Relaxed point defects in Ga2ZnSnN4 (Pmn21)

Each is one defect in a periodic cell, named by the atoms that it adds and removes. Nearby atoms may have rearranged, and its site needn't be the most stable one. Unless it was free, the lattice is the bulk crystal's, which may come from another functional.

One N vacancy (Ga16N31Sn8Zn8, charge +1), loosely relaxed in r2SCAN+rVV10:
63
Lattice="6.5108 5.6764 -5.3165 6.5108 -5.6764 -5.3165 -6.5108 5.6764 -5.3165" pbc="T T T"
N 6.51 4.661 -13.916
Ga 4.912 3.717 -13.293
Ga 8.108 3.716 -13.292
N 4.901 3.72 -11.351
N 8.12 3.72 -11.35
N 6.51 0.974 -11.255
N 1.624 3.74 -11.327
N 3.261 6.71 -11.254
N 1.617 9.396 -11.346
N 3.246 1.033 -11.241
N 9.775 1.033 -11.24
Ga 4.903 1.912 -10.662
Ga 8.118 1.912 -10.661
Ga 1.623 1.929 -10.635
Zn 6.51 4.698 -10.635
Sn 3.283 4.751 -10.649
Ga 1.628 7.599 -10.618
N -1.615 1.988 -8.684
N 1.613 1.99 -8.684
N 4.864 1.958 -8.704
N 8.156 1.958 -8.704
N -1.599 7.587 -8.679
N 1.599 7.588 -8.68
N 3.229 -1.006 -8.551
N 6.51 -1.017 -8.565
N 9.791 -1.006 -8.551
N 3.286 4.706 -8.569
N 6.51 4.668 -8.593
Ga 4.868 -1.914 -7.979
Ga 8.152 -1.914 -7.978
Sn -0.001 0.932 -7.961
Zn 3.259 0.976 -7.977
Sn 6.51 0.959 -8.004
Zn 9.761 0.976 -7.978
Ga 4.902 3.752 -7.971
Ga 8.118 3.752 -7.972
Sn 0 6.387 -8.045
Zn -3.246 6.684 -7.967
Zn 3.246 6.684 -7.967
Ga -1.786 3.72 -7.915
Ga 1.782 3.722 -7.915
N 4.885 -1.936 -6.011
N -1.622 3.74 -6.015
N 1.622 3.74 -6.015
N 4.893 3.72 -6.029
N 6.511 -4.664 -5.897
N -0.001 1.007 -5.894
N 3.25 1.034 -5.938
N 6.51 1.012 -5.918
Zn 6.51 -0.94 -5.526
Ga 4.888 -3.747 -5.319
Sn 3.227 -0.925 -5.333
Ga -1.624 1.922 -5.305
Ga 1.623 1.921 -5.305
Ga 4.883 1.923 -5.301
Zn 0 4.716 -5.288
Zn 6.51 4.704 -5.321
Sn -3.28 4.757 -5.303
Sn 3.279 4.757 -5.304
N -1.639 1.962 -3.365
N 1.638 1.963 -3.365
N 3.223 -0.97 -3.253
Sn 0 0.95 -2.655

One N vacancy (Ga16N31Sn8Zn8, charge -1), loosely relaxed in r2SCAN+rVV10:
63
Lattice="6.5108 5.6764 -5.3165 6.5108 -5.6764 -5.3165 -6.5108 5.6764 -5.3165" pbc="T T T"
N 6.475 4.589 -13.901
Ga 8.111 3.74 -13.293
Ga 4.858 3.751 -13.305
Zn 3.33 6.645 -13.311
N 1.616 3.868 -11.468
N 4.877 3.715 -11.349
N 8.123 3.719 -11.335
N 3.253 6.734 -11.261
N 1.609 9.406 -11.329
N 6.507 1.003 -11.209
N 9.783 1.033 -11.225
N 3.211 1.06 -11.213
Sn 3.261 4.777 -10.654
Ga 4.859 1.92 -10.626
Ga 8.142 1.919 -10.625
Zn 6.492 4.687 -10.611
Ga 1.62 7.601 -10.635
Zn -0.005 10.406 -10.601
Ga 1.642 2.144 -10.524
N 4.784 1.931 -8.665
N 8.153 1.938 -8.675
N -1.655 7.604 -8.674
N 1.634 7.609 -8.686
N 3.241 -1.023 -8.565
N 6.48 -1.007 -8.649
N 9.767 -0.993 -8.637
N -1.501 1.898 -8.635
N 6.523 4.648 -8.558
N -0.018 4.659 -8.621
N 3.301 4.739 -8.576
Ga 1.658 3.661 -8.23
Ga 4.879 -1.919 -7.967
Ga 8.138 -1.88 -8.049
Sn 6.483 0.939 -7.991
Ga -1.606 3.712 -7.968
Ga 8.143 3.742 -7.951
Ga 4.88 3.761 -7.977
Sn -0.005 6.601 -7.972
Zn -3.281 6.66 -7.952
Zn 3.266 6.681 -7.951
Sn 0.267 0.885 -7.902
Zn 3.148 0.915 -7.922
N 1.616 3.669 -6.18
N 4.886 -1.959 -6.017
N -1.636 3.734 -6.023
N 4.901 3.728 -6.036
N 6.578 -4.63 -5.862
N 3.257 1.016 -5.899
N 6.495 1.026 -5.92
N -0.057 0.965 -5.788
Zn 0.019 4.675 -5.382
Sn 3.227 4.717 -5.396
Ga 4.932 -3.768 -5.262
Sn 3.252 -0.948 -5.296
Zn 6.5 -0.949 -5.345
Ga -1.635 1.929 -5.292
Ga 1.587 1.903 -5.331
Ga 4.88 1.931 -5.303
Sn -3.271 4.763 -5.32
N 1.639 1.972 -3.386
N -1.63 1.965 -3.337
N 3.263 -1.021 -3.221
Sn 0.021 0.953 -2.633

One N vacancy (Ga16N31Sn8Zn8, atomic moments summing to 0.6 μB), relaxed in r2SCAN+rVV10:
63
Lattice="6.5108 5.6764 -5.3165 6.5108 -5.6764 -5.3165 -6.5108 5.6764 -5.3165" pbc="T T T"
N 6.541 4.747 -13.891
Ga 4.917 3.827 -13.273
Ga 8.121 3.77 -13.296
Zn 3.31 6.664 -13.287
N 8.124 3.714 -11.352
N 3.273 1.008 -11.269
N 1.599 3.696 -11.326
N 4.885 3.722 -11.332
N 1.606 9.395 -11.345
N 6.506 0.997 -11.209
N 9.764 1.022 -11.249
N 3.242 6.685 -11.244
Ga 1.607 1.857 -10.686
Zn 6.507 4.716 -10.666
Ga 4.88 1.92 -10.637
Ga 8.137 1.917 -10.631
Sn 3.235 4.723 -10.636
Ga 1.62 7.592 -10.633
Zn -0.003 10.387 -10.615
N -1.568 1.942 -8.69
N 4.834 1.935 -8.679
N 8.16 1.945 -8.681
N 1.626 7.632 -8.685
N -1.619 7.675 -8.678
N 3.246 -0.994 -8.568
N 6.501 -1.028 -8.574
N 3.203 4.619 -8.552
N 6.492 4.624 -8.611
N -0.004 4.655 -8.588
N 9.767 -0.991 -8.528
Ga 4.874 -1.936 -7.972
Ga 8.14 -1.929 -7.967
Sn 6.517 0.935 -7.973
Sn 0.259 1.116 -8.045
Ga -1.636 3.741 -7.977
Ga 4.867 3.749 -7.964
Ga 8.13 3.756 -7.975
Sn -0.01 6.624 -7.966
Zn 3.236 6.649 -7.971
Zn 3.303 0.917 -7.93
Ga 1.58 3.78 -7.88
N 6.478 -4.698 -5.96
N 4.879 -1.953 -6.03
N -1.625 3.718 -6.033
N 1.619 3.745 -5.961
N 4.888 3.729 -6.023
N 0.006 0.997 -5.916
N 3.246 1.027 -5.925
N 6.501 0.996 -5.901
Ga 4.89 -3.762 -5.319
Zn 6.497 -0.981 -5.32
Sn 3.24 -0.945 -5.314
Ga -1.621 1.903 -5.347
Ga 1.603 1.92 -5.299
Ga 4.888 1.934 -5.306
Sn -3.263 4.731 -5.332
Zn -0.025 4.702 -5.296
Sn 3.269 4.754 -5.28
N -1.671 1.948 -3.394
N 1.632 1.946 -3.361
N 3.252 -1.001 -3.245
Sn -0.029 0.919 -2.705
Zn 3.269 0.988 -2.68
